Relaxed structures: R-3m RbSmO2(0001) on P-3m1 La2O3(0001)

4 cells of RbSmO2(0001) on 3 of La2O3(0001), with [11-20] along [1-100]; the film is strained by −4.9% and −4.9% in the plane and +2.0% along its normal. The learned potential PET-MAD placed the film on the substrate, for up to three pairs of terminations. DFT then relaxed up to 6 Å on each side of the interface, with the rest of the substrate held and the rest of the film rigid, and the same atoms of each slab alone.

The interface (18 La, 51 O, 12 Rb and 12 Sm atoms), relaxed in r2SCAN+rVV10:
93
Lattice="0 6.7967 0 -5.8861 -3.3984 0 0 0 51.84" pbc="T T F"
O -3.925 2.262 6.559
O -0.001 2.262 6.559
O -1.963 5.66 6.559
La -1.965 1.127 7.187
La -3.927 4.525 7.187
La -0.003 4.525 7.187
O -5.883 -3.392 8.722
O -3.922 0.007 8.722
O -1.959 3.405 8.722
La -1.965 -1.135 10.216
La -3.927 2.263 10.216
La -0.003 2.263 10.216
O -3.922 -2.265 10.89
O -5.884 1.134 10.89
O -1.96 1.134 10.89
O -1.962 -1.133 12.656
O -3.924 2.266 12.656
O 0 2.266 12.656
La -3.924 -2.266 13.314
La -1.962 1.133 13.314
La 0 4.531 13.314
O -3.924 0 14.805
O 0 0 14.805
O -1.962 3.398 14.805
La -1.962 -1.133 16.295
La -3.924 2.266 16.295
La 0 2.266 16.295
O -3.924 -2.266 16.953
O -1.962 1.133 16.953
O 0 4.531 16.953
O -5.876 -1.135 18.735
O -3.93 2.272 18.733
O -1.968 -1.136 18.757
La -5.884 1.127 19.407
La -1.963 1.147 19.404
La -3.928 4.523 19.408
O -3.926 0.04 20.901
O -0.019 0.006 20.897
O -1.944 3.362 20.874
La -1.96 -1.12 22.349
La -3.937 2.25 22.439
La -0.003 2.264 22.431
O -3.902 4.531 22.962
O -0.033 4.532 23.006
O -1.965 1.134 23.063
Rb -1.873 -0.344 26.022
Rb -1.867 3.061 26.011
O -0.809 1.348 27.762
O -0.805 4.745 27.776
O -3.59 -0.351 27.913
O -3.583 3.048 27.905
Sm -5.606 -0.352 28.962
Sm -5.606 3.045 28.957
Sm -2.676 1.348 29.178
Sm -2.676 4.745 29.18
O -4.692 -2.054 30.275
O -4.691 1.349 30.273
O -1.64 -0.351 30.353
O -1.642 3.045 30.357
Rb -3.651 -0.353 32.407
Rb -0.708 1.346 32.407
Rb -3.651 3.046 32.407
Rb -0.708 4.745 32.407
O -5.613 -0.352 34.498
O -2.67 1.347 34.498
O -5.613 3.046 34.498
O -2.67 4.746 34.498
Sm -4.631 -2.052 35.725
Sm -1.688 -0.352 35.725
Sm -4.631 1.347 35.725
Sm -1.688 3.046 35.725
O -3.651 -0.352 36.953
O -0.708 1.347 36.953
O -3.651 3.046 36.953
O -0.708 4.745 36.953
Rb -5.613 -0.353 39.043
Rb -2.67 1.346 39.043
Rb -5.613 3.046 39.043
Rb -2.67 4.745 39.043
O -1.723 -0.354 41.102
O -1.723 3.044 41.102
O -4.599 -2.053 41.15
O -4.599 1.345 41.15
Sm -0.698 1.345 42.246
Sm -0.698 4.743 42.246
Sm -3.664 -0.354 42.388
Sm -3.664 3.044 42.388
O -5.667 -0.354 43.407
O -5.667 3.045 43.407
O -2.606 1.345 43.506
O -2.606 4.744 43.506
Rb -1.566 -0.354 45.354
Rb -1.566 3.045 45.354

The strained slab of R-3m RbSmO2(0001) alone (24 O, 12 Rb and 12 Sm atoms), relaxed in r2SCAN+rVV10:
48
Lattice="0 6.7967 0 -5.8861 -3.3984 0 0 0 33.6" pbc="T T F"
Rb -1.882 -0.35 7.095
Rb -1.882 3.048 7.095
O -0.818 1.349 8.838
O -0.818 4.747 8.838
O -3.597 -0.35 8.986
O -3.597 3.048 8.986
Sm -5.617 -0.35 10.032
Sm -5.617 3.048 10.032
Sm -2.689 1.349 10.258
Sm -2.689 4.747 10.258
O -4.704 -2.05 11.348
O -4.703 1.349 11.348
O -1.652 -0.35 11.431
O -1.651 3.048 11.431
Rb -3.664 -0.351 13.482
Rb -0.721 1.348 13.482
Rb -3.664 3.048 13.482
Rb -0.721 4.747 13.482
O -5.626 -0.35 15.574
O -2.683 1.349 15.574
O -5.626 3.049 15.574
O -2.683 4.748 15.574
Sm -4.645 -2.05 16.801
Sm -1.702 -0.35 16.801
Sm -4.645 1.349 16.801
Sm -1.702 3.048 16.801
O -3.664 -0.35 18.029
O -0.721 1.349 18.029
O -3.664 3.048 18.029
O -0.721 4.747 18.029
Rb -5.626 -0.351 20.119
Rb -2.683 1.349 20.119
Rb -5.626 3.048 20.119
Rb -2.683 4.747 20.119
O -4.612 -2.051 22.226
O -1.736 -0.352 22.177
O -4.612 1.347 22.226
O -1.736 3.046 22.177
Sm -0.712 1.347 23.321
Sm -0.712 4.745 23.321
Sm -3.678 -0.352 23.464
Sm -3.678 3.046 23.464
O -5.68 -0.352 24.483
O -5.68 3.047 24.483
O -2.619 1.347 24.581
O -2.619 4.746 24.581
Rb -1.579 -0.351 26.429
Rb -1.579 3.047 26.429
